Relaxed structures: Fm-3m PbTe(110) on I-42d ZnSnP2(110)

3 cells of PbTe(110) on 2 of ZnSnP2(110), with [1-1-2] along [1-10]; the film is strained by +0.1% and −0.1% in the plane and +0.0% along its normal. The learned potential PET-MAD placed the film on the substrate, for up to three pairs of terminations. DFT then relaxed up to 6 Å on each side of the interface, with the rest of the substrate held and the rest of the film rigid, and the same atoms of each slab alone.

The interface (48 P, 30 Pb, 24 Sn, 30 Te and 24 Zn atoms), relaxed in r2SCAN+rVV10:
156
Lattice="4.5909 6.5062 0 -9.2205 6.5062 0 0 0 60.48" pbc="T T F"
P 1.235 3.892 7.517
P -1.08 10.398 7.517
P -1.019 0.788 7.58
P -3.334 7.294 7.58
Sn -5.507 6.217 8.141
Sn 1.399 6.217 8.141
Zn -0.829 3.083 8.174
Zn -3.144 9.589 8.174
Zn 2.241 3.29 9.612
Zn -0.074 9.797 9.612
P -2.381 3.985 9.668
Sn -9.19 6.495 9.728
Sn -2.284 6.495 9.728
P -4.696 10.491 9.668
P -6.864 7.426 9.838
P 0.041 7.426 9.838
P -5.707 4.122 11.627
P 1.199 4.122 11.627
Sn -1.162 3.244 11.743
Sn -3.476 9.75 11.743
Zn -5.755 6.502 11.753
Zn 1.151 6.502 11.753
P -3.501 7.238 11.826
P 3.405 7.238 11.826
P -6.97 7.248 13.639
P -0.065 7.248 13.639
Zn 0 0 13.726
Sn -4.61 3.253 13.726
Sn 2.296 3.253 13.726
Zn -2.315 6.506 13.726
P -2.26 4.138 13.813
P -4.575 10.644 13.813
P -1.102 0.884 15.63
P -3.417 7.391 15.63
Zn -1.157 3.253 15.717
Sn -5.768 6.506 15.717
Sn 1.138 6.506 15.717
Zn -3.472 9.759 15.717
P 1.093 3.995 15.804
P -1.222 10.502 15.804
P -2.36 3.995 17.621
P -4.675 10.502 17.621
Sn 0 0 17.708
Zn -4.61 3.253 17.708
Zn 2.296 3.253 17.708
Sn -2.315 6.506 17.708
P -6.87 7.391 17.795
P 0.036 7.391 17.795
P -5.713 4.138 19.611
P 1.193 4.138 19.611
Sn -1.157 3.253 19.698
Zn -5.768 6.506 19.698
Zn 1.138 6.506 19.698
Sn -3.472 9.759 19.698
P -3.518 7.248 19.785
P 3.388 7.248 19.785
P -6.97 7.248 21.602
P -0.065 7.248 21.602
Zn 0 0 21.689
Sn -4.61 3.253 21.689
Sn 2.296 3.253 21.689
Zn -2.315 6.506 21.689
P -2.26 4.138 21.776
P -4.575 10.644 21.776
P -1.102 0.884 23.593
P -3.417 7.391 23.593
Zn -1.157 3.253 23.68
Sn -5.768 6.506 23.68
Sn 1.138 6.506 23.68
Zn -3.472 9.759 23.68
P 1.093 3.995 23.767
P -1.222 10.502 23.767
P -2.372 3.994 25.561
Sn -9.186 6.482 25.637
P -4.678 10.479 25.582
Zn -4.613 3.259 25.665
Sn -2.341 6.507 25.694
P 0.008 7.404 25.738
Zn -6.924 9.749 25.662
P -6.838 7.39 25.81
P -5.71 4.144 27.548
P 1.201 4.136 27.547
Sn -1.146 3.236 27.619
Zn 1.113 6.493 27.601
Zn -5.715 6.48 27.749
P 3.341 7.23 27.659
Sn -3.469 9.787 27.681
P -3.476 7.269 27.837
Zn -4.506 12.822 29.256
P 0.066 7.396 29.494
P -2.283 4.108 29.647
Zn -2.06 6.425 29.558
P -7.038 7.298 29.629
Sn 2.146 3.33 29.756
Sn -4.776 3.429 29.786
P -4.573 10.57 29.816
Te 1.557 7.059 31.486
Pb -2.548 10.204 31.945
Te -6.957 6.841 32.11
Te -2.642 6.895 32.227
Pb -2.48 3.724 32.427
Pb 2.091 4.25 32.606
Pb -0.33 6.982 34.252
Pb -4.737 6.868 34.438
Te -0.182 3.498 34.531
Te -4.88 3.588 34.543
Te -4.717 10.046 34.588
Pb -0.14 0.265 34.68
Pb -2.504 3.545 36.79
Pb 2.1 3.545 36.79
Te -7.114 6.798 36.79
Te -2.51 6.798 36.79
Te 2.093 6.798 36.79
Pb -2.517 10.051 36.79
Pb -0.196 0.292 39.091
Te -4.806 3.545 39.091
Te -0.202 3.545 39.091
Pb -4.812 6.798 39.091
Pb -0.209 6.798 39.091
Te -4.819 10.051 39.091
Pb -2.504 3.545 41.392
Pb 2.1 3.545 41.392
Te -7.114 6.798 41.392
Te -2.51 6.798 41.392
Te 2.093 6.798 41.392
Pb -2.517 10.051 41.392
Pb -0.196 0.292 43.693
Te -4.806 3.545 43.693
Te -0.202 3.545 43.693
Pb -4.812 6.798 43.693
Pb -0.209 6.798 43.693
Te -4.819 10.051 43.693
Pb -2.504 3.545 45.994
Pb 2.1 3.545 45.994
Te -7.114 6.798 45.994
Te -2.51 6.798 45.994
Te 2.093 6.798 45.994
Pb -2.517 10.051 45.994
Pb -0.196 0.292 48.295
Te -4.806 3.545 48.295
Te -0.202 3.545 48.295
Pb -4.812 6.798 48.295
Pb -0.209 6.798 48.295
Te -4.819 10.051 48.295
Te -7.118 6.763 50.704
Te -2.514 6.763 50.704
Te 2.089 6.763 50.704
Pb -2.506 3.532 50.825
Pb 2.097 3.532 50.825
Pb -2.519 10.038 50.825
Pb -0.199 0.45 52.757
Pb -4.816 6.956 52.757
Pb -0.212 6.956 52.757
Te -4.807 3.475 52.929
Te -0.204 3.475 52.929
Te -4.82 9.981 52.929

The strained slab of Fm-3m PbTe(110) alone (30 Pb and 30 Te atoms), relaxed in r2SCAN+rVV10:
60
Lattice="4.5909 6.5062 0 -9.2205 6.5062 0 0 0 34.56" pbc="T T F"
Te -7.099 6.73 6.893
Te -2.496 6.733 6.895
Te 2.108 6.732 6.892
Pb -2.491 3.712 7.06
Pb 2.112 3.711 7.062
Pb -2.503 10.216 7.062
Pb -0.178 0.282 8.995
Pb -4.796 6.79 8.997
Pb -0.188 6.79 8.997
Te -4.793 3.513 9.114
Te -0.19 3.513 9.113
Te -4.807 10.016 9.114
Pb -2.489 3.542 11.53
Pb 2.115 3.542 11.53
Te -7.099 6.795 11.53
Te -2.495 6.795 11.53
Te 2.109 6.795 11.53
Pb -2.502 10.048 11.53
Pb -0.18 0.289 13.83
Te -4.791 3.542 13.83
Te -0.187 3.542 13.83
Pb -4.797 6.795 13.83
Pb -0.193 6.795 13.83
Te -4.804 10.048 13.83
Pb -2.489 3.542 16.131
Pb 2.115 3.542 16.131
Te -7.099 6.795 16.131
Te -2.495 6.795 16.131
Te 2.109 6.795 16.131
Pb -2.502 10.048 16.131
Pb -0.18 0.289 18.433
Te -4.791 3.542 18.433
Te -0.187 3.542 18.433
Pb -4.797 6.795 18.433
Pb -0.193 6.795 18.433
Te -4.804 10.048 18.433
Pb -2.489 3.542 20.733
Pb 2.115 3.542 20.733
Te -7.099 6.795 20.733
Te -2.495 6.795 20.733
Te 2.109 6.795 20.733
Pb -2.502 10.048 20.733
Pb -0.18 0.289 23.034
Te -4.791 3.542 23.034
Te -0.187 3.542 23.034
Pb -4.797 6.795 23.034
Pb -0.193 6.795 23.034
Te -4.804 10.048 23.034
Te -7.103 6.76 25.444
Te -2.499 6.76 25.444
Te 2.105 6.76 25.444
Pb -2.491 3.53 25.565
Pb 2.113 3.53 25.565
Pb -2.504 10.036 25.565
Pb -0.184 0.447 27.497
Pb -4.801 6.954 27.497
Pb -0.197 6.954 27.497
Te -4.792 3.472 27.668
Te -0.188 3.472 27.668
Te -4.805 9.978 27.668
